Relaxed structures from a DFT study of interstitial H at the Σ3 (112)[1-10] symmetric tilt grain boundary in CsCl-type RuAl

They can include metastable forms and reference structures, such as a clean host or a free molecule. Learned potentials proposed many of the starting structures, and made any amorphous part.

A slab (Al88HRu88, net moment 8.7 μB), relaxed in r2SCAN with the first 24 atoms held:
177
Lattice="8.4373 5.1668 0 -8.4373 5.1668 0 0 0 38.54" pbc="T T F"
Al -1.054 2.571 17.3
Al 3.165 2.571 17.3
Al -1.054 7.738 17.3
Al 3.165 7.738 17.3
Ru -5.272 5.135 17.399
Ru -1.054 5.135 17.399
Ru 3.165 5.136 17.399
Ru 7.383 5.135 17.399
Al 1.055 0.956 18.665
Ru -3.163 3.521 18.657
Ru 1.055 3.522 18.657
Ru 5.274 3.521 18.657
Al -3.163 6.123 18.665
Al 1.055 6.123 18.665
Al 5.274 6.123 18.665
Ru 1.055 8.688 18.657
Ru -5.272 5.139 19.915
Ru -1.054 5.139 19.915
Ru 3.165 5.139 19.915
Ru 7.383 5.139 19.915
Al -1.054 2.576 20.02
Al 3.165 2.576 20.02
Al -1.054 7.743 20.02
Al 3.165 7.743 20.02
Al -3.165 2.477 6.499
Al 1.054 2.477 6.499
Ru -7.38 5.082 6.528
Ru -3.161 5.082 6.528
Ru 1.057 5.082 6.528
Ru 5.276 5.082 6.528
Al -3.165 7.644 6.499
Al 1.054 7.644 6.499
Ru -5.274 3.548 7.521
Ru -1.055 3.548 7.521
Ru 3.163 3.548 7.521
Ru -1.055 8.715 7.521
Al -1.052 0.948 7.648
Al -5.271 6.115 7.648
Al -1.052 6.115 7.648
Al 3.167 6.115 7.648
Ru 1.057 1.722 8.864
Al -3.163 4.295 8.901
Al 1.056 4.295 8.901
Al 5.274 4.295 8.901
Ru -3.162 6.889 8.864
Ru 1.056 6.889 8.864
Ru 5.275 6.889 8.864
Al 1.056 9.461 8.901
Al -1.053 2.615 10.022
Al 3.166 2.615 10.022
Al -1.053 7.782 10.022
Al 3.166 7.782 10.022
Ru -5.272 5.185 10.065
Ru -1.054 5.185 10.065
Ru 3.165 5.185 10.065
Ru 7.384 5.185 10.065
Al 1.056 0.852 11.297
Ru -3.163 3.433 11.286
Ru 1.056 3.433 11.286
Ru 5.274 3.433 11.286
Al -3.163 6.019 11.297
Al 1.056 6.019 11.297
Al 5.275 6.019 11.297
Ru 1.055 8.599 11.286
Ru -1.053 1.729 12.478
Al -5.273 4.315 12.492
Al -1.054 4.315 12.492
Al 3.164 4.315 12.492
Ru -5.272 6.896 12.478
Ru -1.053 6.896 12.478
Ru 3.165 6.896 12.478
Al -1.054 9.482 12.492
Al -3.163 2.566 13.734
Al 1.056 2.566 13.734
Ru -7.383 5.157 13.729
Ru -3.164 5.157 13.728
Ru 1.055 5.157 13.728
Ru 5.273 5.157 13.728
Al -3.163 7.733 13.734
Al 1.056 7.733 13.734
Al -1.056 0.875 14.908
Ru -5.273 3.45 14.921
Ru -1.054 3.45 14.921
Ru 3.164 3.45 14.921
Al -5.275 6.041 14.908
Al -1.056 6.041 14.908
Al 3.163 6.041 14.908
Ru -1.054 8.617 14.921
Al -3.164 4.267 16.141
Al 1.054 4.267 16.141
Al 5.273 4.267 16.141
Al 1.054 9.434 16.141
Ru 1.054 1.681 16.205
Ru -3.165 6.847 16.205
Ru 1.054 6.847 16.205
Ru 5.272 6.847 16.205
Ru 1.054 1.689 21.119
Ru -3.165 6.856 21.119
Ru 1.054 6.856 21.119
Ru 5.272 6.856 21.119
Al -3.165 4.277 21.177
Al 1.054 4.276 21.176
Al 5.273 4.276 21.177
Al 1.054 9.443 21.177
Al -1.056 0.877 22.4
Ru -5.274 3.458 22.397
Ru -1.055 3.457 22.394
Ru 3.164 3.457 22.395
Al -5.274 6.044 22.4
Al -1.057 6.044 22.401
Al 3.162 6.044 22.4
Ru -1.055 8.624 22.395
Al -3.163 2.584 23.592
Al 1.056 2.583 23.591
Ru -7.382 5.171 23.595
Ru -3.165 5.172 23.596
Ru 1.054 5.171 23.593
Ru 5.273 5.172 23.594
Al -3.163 7.75 23.591
Al 1.054 7.75 23.593
Ru -1.052 1.735 24.823
Al -5.273 4.321 24.831
Al -1.053 4.318 24.821
Al 3.163 4.319 24.822
Ru -5.272 6.902 24.824
Ru -1.056 6.902 24.825
Ru 3.166 6.904 24.823
Al -1.055 9.485 24.824
Al 1.058 0.859 26.031
Ru -3.162 3.444 26.048
Ru 1.056 3.442 26.047
Ru 5.274 3.443 26.046
Al -3.166 6.027 26.035
Al 1.056 6.026 26.026
Al 5.276 6.028 26.03
Ru 1.054 8.609 26.051
Ru -1.052 5.164 27.249
Ru 3.166 5.171 27.249
Al -1.052 2.586 27.25
Al 3.167 2.589 27.251
Ru -5.272 5.171 27.268
Ru 7.383 5.166 27.254
Al -1.059 7.755 27.254
Al 3.168 7.76 27.252
Ru 1.058 1.736 28.466
Al -3.158 4.335 28.509
Al 1.058 4.335 28.506
Al 5.277 4.337 28.506
Ru -3.166 6.906 28.472
Ru 1.056 6.908 28.457
Ru 5.275 6.907 28.465
Al 1.052 9.499 28.51
Al -1.045 0.854 29.643
Al -1.043 6.021 29.626
Al 3.157 6.035 29.633
Ru -1.043 3.444 29.676
Ru -5.275 3.462 29.68
Ru 3.167 3.47 29.665
Al -5.279 6.042 29.679
Ru -1.061 8.615 29.684
Al 1.074 2.648 30.877
Al -3.16 2.689 30.872
Al -3.191 7.84 30.899
Al 1.057 7.819 30.878
Ru -3.134 5.274 30.999
Ru 1.057 5.265 31.015
Ru 5.27 5.293 31.014
Ru -7.412 5.232 31.056
Ru -1.095 1.641 32.013
Al -5.224 4.223 32.033
Al -1.048 4.192 32.038
Al 3.165 4.209 32.036
Ru -1.065 6.791 32
Ru 3.182 6.818 32.002
Al -1.082 9.35 32.047
Ru -5.296 6.831 32.053
H -6.587 5.624 32.593

A slab (Al88HRu88, net moment 8.6 μB), relaxed in r2SCAN with the first 24 atoms held:
177
Lattice="8.4373 5.1668 0 -8.4373 5.1668 0 0 0 38.54" pbc="T T F"
Al -1.054 2.571 17.3
Al 3.165 2.571 17.3
Al -1.054 7.738 17.3
Al 3.165 7.738 17.3
Ru -5.272 5.135 17.399
Ru -1.054 5.135 17.399
Ru 3.165 5.136 17.399
Ru 7.383 5.135 17.399
Al 1.055 0.956 18.665
Ru -3.163 3.521 18.657
Ru 1.055 3.522 18.657
Ru 5.274 3.521 18.657
Al -3.163 6.123 18.665
Al 1.055 6.123 18.665
Al 5.274 6.123 18.665
Ru 1.055 8.688 18.657
Ru -5.272 5.139 19.915
Ru -1.054 5.139 19.915
Ru 3.165 5.139 19.915
Ru 7.383 5.139 19.915
Al -1.054 2.576 20.02
Al 3.165 2.576 20.02
Al -1.054 7.743 20.02
Al 3.165 7.743 20.02
H 3.962 3.893 5.941
Al -3.165 2.477 6.503
Al 1.025 2.461 6.495
Ru -7.393 5.066 6.538
Ru -3.146 5.088 6.538
Ru 1.018 5.084 6.519
Ru 5.249 5.102 6.485
Al 1.062 7.634 6.504
Al -3.111 7.66 6.506
Ru -5.271 3.539 7.524
Ru 3.136 3.503 7.481
Ru -1.062 3.564 7.526
Ru -1.025 8.712 7.54
Al -1.083 0.946 7.634
Al -5.273 6.093 7.656
Al -1.044 6.127 7.66
Al 3.179 6.088 7.655
Ru 1.047 1.718 8.856
Al -3.171 4.301 8.909
Al 1.063 4.292 8.891
Al 5.267 4.309 8.861
Ru -3.164 6.894 8.858
Ru 1.067 6.883 8.867
Ru 5.275 6.903 8.875
Al 1.066 9.458 8.913
Al -1.052 2.613 10.026
Al 3.162 2.61 10.021
Al -1.05 7.779 10.024
Al 3.167 7.779 10.026
Ru -5.273 5.184 10.075
Ru -1.053 5.183 10.065
Ru 3.166 5.179 10.064
Ru 7.38 5.182 10.059
Al 1.05 0.852 11.293
Ru -3.163 3.437 11.293
Ru 1.054 3.432 11.284
Ru 5.273 3.436 11.273
Al -3.16 6.023 11.295
Al 1.057 6.016 11.298
Al 5.275 6.019 11.296
Ru 1.056 8.598 11.291
Ru -1.055 1.729 12.48
Al -5.273 4.313 12.499
Al -1.052 4.315 12.494
Al 3.166 4.313 12.492
Ru -5.274 6.895 12.475
Ru -1.052 6.897 12.478
Ru 3.166 6.895 12.479
Al -1.057 9.482 12.489
Al -3.164 2.567 13.736
Al 1.055 2.567 13.733
Ru -7.385 5.158 13.727
Ru -3.163 5.159 13.728
Ru 1.056 5.157 13.729
Ru 5.274 5.157 13.728
Al -3.163 7.735 13.727
Al 1.057 7.733 13.737
Al -1.056 0.874 14.909
Ru -5.273 3.449 14.923
Ru -1.054 3.45 14.921
Ru 3.165 3.449 14.92
Al -5.275 6.041 14.907
Al -1.055 6.041 14.909
Al 3.163 6.041 14.909
Ru -1.055 8.617 14.92
Al -3.164 4.267 16.141
Al 1.055 4.266 16.141
Al 5.273 4.266 16.141
Al 1.054 9.434 16.14
Ru 1.054 1.68 16.205
Ru -3.165 6.847 16.204
Ru 1.054 6.847 16.206
Ru 5.272 6.847 16.205
Ru 1.054 1.69 21.119
Ru -3.165 6.856 21.119
Ru 1.054 6.857 21.119
Ru 5.272 6.856 21.119
Al -3.164 4.277 21.177
Al 1.054 4.277 21.177
Al 5.273 4.277 21.177
Al 1.054 9.444 21.177
Al -1.056 0.877 22.4
Ru -5.273 3.458 22.395
Ru -1.055 3.457 22.395
Ru 3.164 3.458 22.395
Al -5.275 6.044 22.4
Al -1.056 6.044 22.4
Al 3.162 6.044 22.4
Ru -1.055 8.624 22.395
Al -3.164 2.584 23.592
Al 1.055 2.584 23.592
Ru -7.383 5.172 23.595
Ru -3.164 5.172 23.595
Ru 1.054 5.172 23.595
Ru 5.273 5.172 23.595
Al -3.164 7.751 23.592
Al 1.055 7.751 23.592
Ru -1.054 1.735 24.824
Al -5.273 4.318 24.824
Al -1.054 4.318 24.824
Al 3.164 4.318 24.824
Ru -5.272 6.902 24.824
Ru -1.054 6.902 24.824
Ru 3.165 6.902 24.824
Al -1.054 9.485 24.824
Al 1.056 0.861 26.032
Ru -3.163 3.444 26.049
Ru 1.056 3.444 26.049
Ru 5.274 3.444 26.049
Al -3.163 6.028 26.032
Al 1.056 6.028 26.032
Al 5.275 6.028 26.032
Ru 1.056 8.61 26.049
Al -1.053 2.589 27.251
Al 3.165 2.589 27.251
Ru -5.272 5.167 27.255
Ru -1.053 5.167 27.255
Ru 3.165 5.167 27.255
Ru 7.384 5.167 27.255
Al -1.053 7.756 27.251
Al 3.165 7.756 27.251
Ru 1.056 1.743 28.466
Al -3.162 4.339 28.51
Al 1.057 4.339 28.51
Al 5.275 4.339 28.51
Ru -3.163 6.909 28.466
Ru 1.056 6.909 28.466
Ru 5.274 6.909 28.466
Al 1.057 9.505 28.51
Al -1.054 0.86 29.638
Al -5.272 6.026 29.638
Al -1.054 6.027 29.638
Al 3.165 6.026 29.638
Ru -5.272 3.454 29.677
Ru -1.053 3.454 29.677
Ru 3.165 3.454 29.677
Ru -1.054 8.621 29.677
Al -3.162 2.676 30.885
Al 1.056 2.676 30.885
Al -3.162 7.842 30.885
Al 1.056 7.842 30.885
Ru -7.383 5.277 31.017
Ru -3.164 5.277 31.017
Ru 1.054 5.277 31.017
Ru 5.273 5.277 31.017
Ru -1.053 1.644 32.009
Al -5.274 4.206 32.042
Al -1.056 4.206 32.042
Al 3.163 4.206 32.042
Ru -5.272 6.811 32.009
Ru -1.053 6.811 32.009
Ru 3.165 6.811 32.009
Al -1.056 9.373 32.042
